Relaxed structures from a DFT study of these cases:
- the reaction Si* + F* + HI(g) → SiI* + HF(g) at a top Si atom (originally bonded to 3 O and 1 F) on amorphous SiO2 with 4.1 F per nm²
- the reaction Si* + F* + SiI4(g) → SiI* + SiFI3(g) at a top Si atom (originally bonded to 3 O and 1 F) on amorphous SiO2 with 4.1 F per nm²
- a top Si atom (originally bonded to 3 O and 1 F) carrying 1 I (the surface has 1 F fewer) on amorphous SiO2 with 4.1 F per nm²

They can include metastable forms and reference structures, such as a clean host or a free molecule. Learned potentials proposed many of the starting structures, and made any amorphous part.

A slab (F5H6IO54Si29), relaxed in r2SCAN+rVV10 with the first 43 atoms held:
95
Lattice="12.0481 0 0 -0.1842 12.0409 0 0 0 30" pbc="T T F"
H 6.495 8.504 6
H 1.397 2.37 6.221
H 5.891 4.253 6.189
H 11.44 11.547 6.235
O 0.269 11.591 6.618
O 0.771 2.226 6.933
O 8.161 3.645 7.092
H 10.633 4.226 7.212
Si 6.606 3.958 7.436
Si 6.571 8.685 7.449
Si 0.771 0.764 7.654
O 7.192 10.182 7.744
H 2.94 4.14 7.884
Si 9.444 3.98 8.027
O 5.941 2.668 8.148
O 7.549 7.546 8.092
O 5.076 8.57 8.086
O 2.237 0.405 8.21
O 6.488 5.182 8.481
O 9.145 0.083 8.704
O 11.695 0.874 8.784
O 9.067 5.368 8.81
O 3.884 10.753 8.875
O 9.703 2.679 8.951
Si 7.654 6.183 8.968
Si 7.948 10.878 9.001
Si 3.326 0.06 9.346
Si 10.2 1.178 9.301
Si 2.994 4.342 9.335
Si 4.285 9.267 9.312
Si 5.335 2.545 9.649
O 8.806 9.659 9.647
O 4.435 1.199 9.654
O 2.707 5.875 9.705
O 2.968 8.441 9.835
O 4.384 3.811 9.963
O 1.833 3.47 10.075
O 6.863 11.426 10.101
O 7.36 6.45 10.524
O 5.329 9.28 10.562
Si 2.962 7.071 10.73
O 2.308 11.819 10.685
O 6.532 2.605 10.753
O 10.303 1.105 10.918
Si 9.239 9.623 11.225
O 11.587 3.343 11.379
O 4.44 6.92 11.379
Si 1.153 3.3 11.524
O 8.935 3.236 11.632
O 9.224 8.067 11.609
O 10.679 10.266 11.573
Si 7.018 11.508 11.711
Si 10.34 2.447 11.848
O 1.747 7.088 11.799
Si 7.988 7.059 11.886
Si 5.261 8.245 11.855
Si 7.55 2.476 11.97
O 7.842 0.888 12.121
O 1.636 1.892 12.138
O 8.091 10.369 12.108
Si 2.113 0.347 12.161
O 1.553 4.545 12.479
O 6.698 7.846 12.484
O 5.611 11.348 12.48
O 11.464 6.133 12.728
O 0.69 11.512 12.731
Si 1.039 6.043 12.824
O 8.705 5.998 12.874
O 4.341 8.858 13.023
Si 11.345 10.738 12.988
O 3.43 0.29 13.108
O 10.458 2.077 13.408
O 7.017 2.943 13.422
Si 10.13 6.094 13.66
Si 4.673 11.866 13.711
O 10.249 11.585 13.83
O 11.647 9.412 13.866
O 1.528 6.403 14.315
O 5.676 0.976 14.49
Si 9.962 0.953 14.457
F 10.201 4.786 14.532
O 10.139 7.379 14.635
Si 4.174 9.12 14.602
Si 6.986 1.901 14.676
O 8.377 1.061 14.786
O 4.393 10.701 14.798
O 2.721 8.646 15.094
Si 11.093 8.582 15.134
F 5.271 8.334 15.405
Si 1.754 7.425 15.547
F 10.728 1.181 15.807
F 6.804 2.724 15.993
O 0.315 8.038 15.963
F 10.239 9.5 16.074
I 2.708 6.234 17.402

A slab (F5H6IO54Si29), relaxed in r2SCAN+rVV10 with the first 43 atoms held:
95
Lattice="12.0481 0 0 -0.1842 12.0409 0 0 0 30" pbc="T T F"
H 6.495 8.504 6
H 1.397 2.37 6.221
H 5.891 4.253 6.189
H 11.44 11.547 6.235
O 0.269 11.591 6.618
O 0.771 2.226 6.933
O 8.161 3.645 7.092
H 10.633 4.226 7.212
Si 6.606 3.958 7.436
Si 6.571 8.685 7.449
Si 0.771 0.764 7.654
O 7.192 10.182 7.744
H 2.94 4.14 7.884
Si 9.444 3.98 8.027
O 5.941 2.668 8.148
O 7.549 7.546 8.092
O 5.076 8.57 8.086
O 2.237 0.405 8.21
O 6.488 5.182 8.481
O 9.145 0.083 8.704
O 11.695 0.874 8.784
O 9.067 5.368 8.81
O 3.884 10.753 8.875
O 9.703 2.679 8.951
Si 7.654 6.183 8.968
Si 7.948 10.878 9.001
Si 3.326 0.06 9.346
Si 10.2 1.178 9.301
Si 2.994 4.342 9.335
Si 4.285 9.267 9.312
Si 5.335 2.545 9.649
O 8.806 9.659 9.647
O 4.435 1.199 9.654
O 2.707 5.875 9.705
O 2.968 8.441 9.835
O 4.384 3.811 9.963
O 1.833 3.47 10.075
O 6.863 11.426 10.101
O 7.36 6.45 10.524
O 5.329 9.28 10.562
Si 2.962 7.071 10.73
O 2.308 11.819 10.685
O 6.532 2.605 10.753
O 10.31 1.103 10.915
Si 9.22 9.585 11.229
O 11.585 3.352 11.409
O 4.452 6.925 11.359
Si 1.151 3.283 11.53
O 10.663 10.237 11.539
O 8.945 3.225 11.648
O 9.185 8.028 11.658
Si 7.015 11.497 11.709
Si 10.346 2.432 11.861
O 1.836 7.084 11.86
Si 7.895 7.079 11.91
Si 5.205 8.276 11.861
Si 7.555 2.468 11.969
O 7.839 0.878 12.11
O 1.588 1.847 12.133
O 8.09 10.362 12.109
Si 2.092 0.303 12.17
O 1.56 4.515 12.506
O 6.649 7.944 12.476
O 5.603 11.339 12.472
O 0.708 11.4 12.741
Si 1.359 6.035 13.001
O 8.326 5.996 13.018
O 4.253 8.864 13.023
Si 11.356 10.605 12.973
O 3.415 0.273 13.117
O 11.885 6.503 13.313
O 10.471 1.992 13.405
O 7.057 2.921 13.44
O 11.586 9.185 13.713
Si 4.672 11.864 13.706
O 10.311 11.469 13.871
O 2.238 6.248 14.349
Si 11.432 7.703 14.327
Si 9.986 0.852 14.443
O 5.68 0.976 14.475
Si 8.942 6.065 14.508
Si 4.214 9.123 14.618
O 8.391 0.958 14.748
Si 7.026 1.847 14.669
O 9.904 7.347 14.727
F 9.728 4.727 14.753
O 4.425 10.705 14.806
F 5.387 8.342 15.314
O 2.818 8.648 15.258
F 7.784 6.144 15.555
Si 1.982 7.292 15.578
O 0.395 7.644 15.602
F 10.723 1.106 15.806
F 6.894 2.649 16.006
I 2.676 6.332 17.661
